Relaxed structures: I4/mmm Ca4P2O(001) on F-43m InP(110)

6 cells of Ca4P2O(001) on 5 of InP(110), with [2-10] along [1-11]; the film is strained by +3.8% and −2.1% in the plane and −0.2% along its normal. The learned potential PET-MAD placed the film on the substrate, for up to three pairs of terminations. DFT then relaxed up to 6 Å on each side of the interface, with the rest of the substrate held and the rest of the film rigid, and the same atoms of each slab alone.

The interface (72 Ca, 55 In, 18 O and 91 P atoms), relaxed in r2SCAN+rVV10:
236
Lattice="-8.3241 5.886 0 -4.162 -11.772 0 0 0 57.6" pbc="T T F"
P -6.245 -7.537 7.111
P -10.407 -1.651 7.111
P -6.245 -1.651 7.111
P -2.083 -1.651 7.111
P -6.245 4.235 7.111
In -8.327 -6.304 7.772
In -4.165 -6.304 7.772
In -8.327 -0.418 7.772
In -4.165 -0.418 7.772
In -8.327 5.468 7.772
In -6.24 -8.842 9.332
In -10.403 -2.956 9.332
In -6.24 -2.956 9.332
In -2.079 -2.956 9.332
In -6.24 2.93 9.332
P -4.16 -10.306 9.432
P -8.322 -4.42 9.432
P -4.16 -4.42 9.432
P -8.322 1.466 9.432
P -4.16 1.466 9.432
P -6.242 -7.389 11.466
In -8.322 -5.907 11.526
In -4.16 -5.907 11.526
P -10.404 -1.503 11.466
P -6.242 -1.503 11.466
P -2.08 -1.503 11.466
In -8.322 -0.021 11.526
In -4.16 -0.021 11.526
P -6.242 4.383 11.466
In -8.322 5.865 11.526
P -4.162 -10.3 13.572
In -6.243 -8.829 13.572
P -8.324 -4.414 13.572
P -4.162 -4.415 13.572
In -10.405 -2.943 13.572
In -6.243 -2.943 13.572
In -2.081 -2.943 13.572
P -8.324 1.471 13.572
P -4.162 1.471 13.572
In -6.243 2.943 13.572
P -6.243 -7.357 15.653
In -8.324 -5.886 15.653
In -4.162 -5.886 15.653
P -10.405 -1.472 15.653
P -6.243 -1.472 15.653
P -2.081 -1.472 15.653
In -8.324 0 15.653
In -4.162 0 15.653
In 0 0 15.653
P -6.243 4.414 15.653
P -4.162 -10.3 17.734
In -6.243 -8.829 17.734
P -8.324 -4.414 17.734
P -4.162 -4.415 17.734
In -10.405 -2.943 17.734
In -6.243 -2.943 17.734
In -2.081 -2.943 17.734
P -8.324 1.471 17.734
P -4.162 1.471 17.734
In -6.243 2.943 17.734
P -6.243 -7.357 19.815
In -8.324 -5.886 19.815
In -4.162 -5.886 19.815
P -10.405 -1.472 19.815
P -6.243 -1.472 19.815
P -2.081 -1.472 19.815
In -8.324 0 19.815
In -4.162 0 19.815
In 0 0 19.815
P -6.243 4.414 19.815
P -4.162 -10.3 21.896
In -6.243 -8.829 21.896
P -8.324 -4.414 21.896
P -4.162 -4.415 21.896
In -10.405 -2.943 21.896
In -6.243 -2.943 21.896
In -2.081 -2.943 21.896
P -8.324 1.471 21.896
P -4.162 1.471 21.896
In -6.243 2.943 21.896
P -6.222 -7.322 23.941
In -8.344 -5.944 23.865
P -6.225 -1.46 23.941
P -10.433 -1.347 23.869
P -2.104 -1.509 23.977
In -8.294 0.02 24.013
In -4.158 0.004 23.999
P -6.244 4.341 24.027
In -8.33 5.832 23.985
In -4.188 -5.757 24.121
P -8.285 -4.228 25.786
In -10.465 -2.896 25.834
In -6.36 -8.904 25.912
P -4.194 -10.231 25.986
In -2.014 -2.939 26.094
In -6.143 -2.827 26.075
P -4.168 1.321 26.187
P -8.315 1.417 26.151
In -6.223 2.866 26.167
P -4.175 -4.441 26.417
In -8.369 -6.166 27.249
P -10.469 -1.637 27.961
P -6.602 -7.673 28.121
P -10.375 -7.276 28.148
In -12.309 -5.644 28.152
P -1.708 -1.578 28.174
P -6.286 -1.401 28.167
In -3.917 -0.408 28.199
In -8.613 0.029 28.305
In -4.397 -6.504 28.362
Ca -5.04 -3.391 29.785
Ca -8.033 3.58 30.247
Ca -6.549 -9.695 30.422
Ca -8.398 -6.222 30.504
Ca -10.324 -2.367 30.555
Ca -6.235 0.012 30.65
P -11.798 -5.02 30.775
P -9.088 0.82 30.823
P -5.104 -6.779 30.974
P -3.537 -0.922 31.015
P -7.514 -3.207 31.113
P -5.225 2.807 31.172
Ca -1.188 -0.107 32.849
Ca -3.152 -5.93 32.894
Ca -2.219 -3.011 32.87
O -6.33 -9.882 33.004
Ca -4.272 -8.896 32.998
Ca -10.544 -6.975 33.026
O -8.439 -6.028 33.014
Ca -6.276 -5.027 32.995
O -10.495 -2.087 33.005
Ca -8.39 -1.119 33.036
O -8.449 3.813 32.986
Ca -9.385 -4.041 33.146
Ca -5.324 -2.1 33.087
Ca -4.267 0.88 33.142
Ca -7.37 1.863 33.1
Ca -7.439 -7.978 33.164
O -6.351 -0.115 33.16
O -4.216 -4.013 33.263
P -5.299 -6.974 35.042
P -11.542 -5.012 35.042
P -7.38 -3.05 35.042
P -3.218 -1.088 35.042
P -9.461 0.874 35.042
P -5.299 2.836 35.042
Ca -6.341 -9.918 35.604
Ca -8.422 -5.994 35.604
Ca -4.26 -4.032 35.604
Ca -10.503 -2.07 35.604
Ca -6.341 -0.108 35.604
Ca -8.422 3.816 35.604
Ca -5.3 -6.975 37.904
Ca -11.543 -5.013 37.904
Ca -7.381 -3.051 37.904
Ca -3.219 -1.089 37.904
Ca -9.462 0.873 37.904
Ca -5.3 2.835 37.904
P -6.34 -9.917 38.467
P -8.422 -5.993 38.467
P -4.26 -4.031 38.467
P -10.503 -2.069 38.467
P -6.34 -0.107 38.467
P -8.422 3.817 38.467
Ca -4.26 -8.936 40.499
Ca -7.381 -7.955 40.5
Ca -10.503 -6.974 40.499
O -5.3 -6.974 40.498
Ca -3.219 -5.993 40.5
O -11.543 -5.012 40.498
Ca -6.34 -5.012 40.499
Ca -9.462 -4.031 40.5
O -7.381 -3.05 40.498
Ca -2.179 -3.05 40.499
Ca -5.3 -2.069 40.5
Ca -8.421 -1.088 40.499
O -3.218 -1.088 40.498
Ca -1.138 -0.107 40.5
O -9.462 0.874 40.498
Ca -4.26 0.874 40.499
Ca -7.381 1.855 40.5
O -5.3 2.836 40.498
P -6.34 -9.917 42.533
P -8.421 -5.993 42.533
P -4.258 -4.031 42.533
P -10.502 -2.069 42.533
P -6.34 -0.107 42.533
P -8.421 3.817 42.533
Ca -5.3 -6.975 43.095
Ca -11.543 -5.013 43.095
Ca -7.381 -3.051 43.095
Ca -3.219 -1.089 43.095
Ca -9.462 0.873 43.095
Ca -5.3 2.835 43.095
Ca -6.341 -9.918 45.395
Ca -8.422 -5.994 45.395
Ca -4.26 -4.032 45.395
Ca -10.503 -2.07 45.395
Ca -6.341 -0.108 45.395
Ca -8.422 3.816 45.395
P -5.3 -6.974 45.958
P -11.543 -5.012 45.958
P -7.381 -3.05 45.958
P -3.219 -1.088 45.958
P -9.462 0.874 45.958
P -5.3 2.836 45.958
O -6.341 -9.919 48.047
Ca -4.261 -8.94 48.014
Ca -7.384 -7.958 47.995
Ca -10.504 -6.978 48.014
O -8.422 -5.995 48.047
Ca -3.223 -5.996 47.995
Ca -6.342 -5.016 48.014
Ca -9.466 -4.034 47.995
O -4.26 -4.033 48.047
Ca -2.18 -3.054 48.014
O -10.503 -2.071 48.047
Ca -5.303 -2.072 47.995
Ca -8.423 -1.092 48.014
O -6.341 -0.109 48.047
Ca -1.141 -0.11 47.995
Ca -4.261 0.87 48.014
Ca -7.384 1.852 47.995
O -8.422 3.815 48.047
P -5.303 -6.978 50.057
P -11.546 -5.016 50.057
P -7.384 -3.054 50.057
P -3.222 -1.092 50.057
P -9.465 0.87 50.057
P -5.303 2.832 50.057
Ca -6.34 -9.915 50.502
Ca -8.421 -5.99 50.502
Ca -4.259 -4.028 50.502
Ca -10.502 -2.066 50.502
Ca -6.34 -0.104 50.502
Ca -8.421 3.82 50.502

The strained slab of I4/mmm Ca4P2O(001) alone (72 Ca, 18 O and 36 P atoms), relaxed in r2SCAN+rVV10:
126
Lattice="-8.3241 5.886 0 -4.162 -11.772 0 0 0 33.6" pbc="T T F"
Ca -6.353 -9.908 6.795
Ca -8.442 -5.992 6.795
Ca -4.258 -4.023 6.798
Ca -10.524 -2.053 6.796
Ca -6.34 -0.111 6.796
Ca -8.441 3.826 6.797
P -5.292 -6.978 7.239
P -11.54 -5.018 7.241
P -7.378 -3.051 7.24
P -3.219 -1.089 7.239
P -9.467 0.875 7.241
P -5.296 2.834 7.239
O -6.342 -9.917 9.244
O -8.424 -5.994 9.245
O -10.505 -2.069 9.245
O -6.342 -0.107 9.243
O -8.425 3.816 9.249
Ca -4.261 -8.936 9.282
Ca -7.383 -7.955 9.303
Ca -10.502 -6.979 9.285
Ca -3.22 -5.99 9.306
Ca -6.342 -5.013 9.277
Ca -9.464 -4.029 9.299
O -4.262 -4.031 9.252
Ca -2.181 -3.047 9.289
Ca -5.309 -2.072 9.307
Ca -8.424 -1.09 9.278
Ca -1.135 -0.104 9.301
Ca -4.261 0.872 9.283
Ca -7.386 1.854 9.297
P -5.301 -6.972 11.344
P -11.544 -5.01 11.344
P -7.382 -3.048 11.344
P -3.22 -1.086 11.344
P -9.463 0.876 11.344
P -5.301 2.838 11.344
Ca -6.343 -9.916 11.907
Ca -8.424 -5.992 11.907
Ca -4.262 -4.03 11.907
Ca -10.505 -2.068 11.907
Ca -6.343 -0.106 11.907
Ca -8.424 3.818 11.907
Ca -5.302 -6.972 14.206
Ca -11.545 -5.011 14.206
Ca -7.383 -3.049 14.206
Ca -3.221 -1.087 14.206
Ca -9.464 0.875 14.206
Ca -5.302 2.837 14.206
P -6.343 -9.915 14.769
P -8.424 -5.991 14.769
P -4.262 -4.029 14.769
P -10.505 -2.067 14.769
P -6.343 -0.105 14.769
P -8.424 3.819 14.769
Ca -4.262 -8.934 16.802
Ca -7.383 -7.953 16.803
Ca -10.505 -6.972 16.802
O -5.302 -6.972 16.801
Ca -3.221 -5.991 16.803
O -11.545 -5.01 16.801
Ca -6.343 -5.01 16.802
Ca -9.464 -4.029 16.803
O -7.383 -3.048 16.801
Ca -2.181 -3.048 16.802
Ca -5.302 -2.067 16.803
Ca -8.424 -1.086 16.802
O -3.221 -1.086 16.801
Ca -1.14 -0.105 16.803
O -9.464 0.876 16.801
Ca -4.262 0.876 16.802
Ca -7.383 1.857 16.803
O -5.302 2.838 16.801
P -6.342 -9.915 18.836
P -8.423 -5.991 18.836
P -4.261 -4.029 18.836
P -10.504 -2.067 18.836
P -6.342 -0.105 18.836
P -8.423 3.819 18.836
Ca -5.302 -6.973 19.398
Ca -11.545 -5.011 19.398
Ca -7.383 -3.049 19.398
Ca -3.221 -1.087 19.398
Ca -9.464 0.875 19.398
Ca -5.302 2.837 19.398
Ca -6.343 -9.915 21.698
Ca -8.424 -5.992 21.698
Ca -4.262 -4.029 21.698
Ca -10.505 -2.068 21.698
Ca -6.343 -0.106 21.698
Ca -8.424 3.818 21.698
P -5.302 -6.972 22.261
P -11.545 -5.01 22.261
P -7.383 -3.048 22.261
P -3.221 -1.086 22.261
P -9.464 0.876 22.261
P -5.302 2.838 22.261
O -6.343 -9.917 24.349
Ca -4.263 -8.938 24.317
Ca -7.387 -7.956 24.298
Ca -10.506 -6.976 24.317
O -8.424 -5.993 24.349
Ca -3.225 -5.994 24.298
Ca -6.344 -5.013 24.317
Ca -9.468 -4.032 24.298
O -4.262 -4.031 24.349
Ca -2.182 -3.051 24.317
O -10.505 -2.069 24.349
Ca -5.306 -2.07 24.298
Ca -8.425 -1.09 24.317
O -6.343 -0.107 24.349
Ca -1.144 -0.108 24.298
Ca -4.263 0.873 24.317
Ca -7.387 1.854 24.298
O -8.424 3.817 24.349
P -5.305 -6.976 26.36
P -11.548 -5.014 26.36
P -7.386 -3.052 26.36
P -3.224 -1.09 26.36
P -9.467 0.872 26.36
P -5.305 2.834 26.36
Ca -6.343 -9.912 26.805
Ca -8.423 -5.988 26.805
Ca -4.261 -4.026 26.805
Ca -10.504 -2.064 26.805
Ca -6.342 -0.102 26.805
Ca -8.424 3.822 26.805
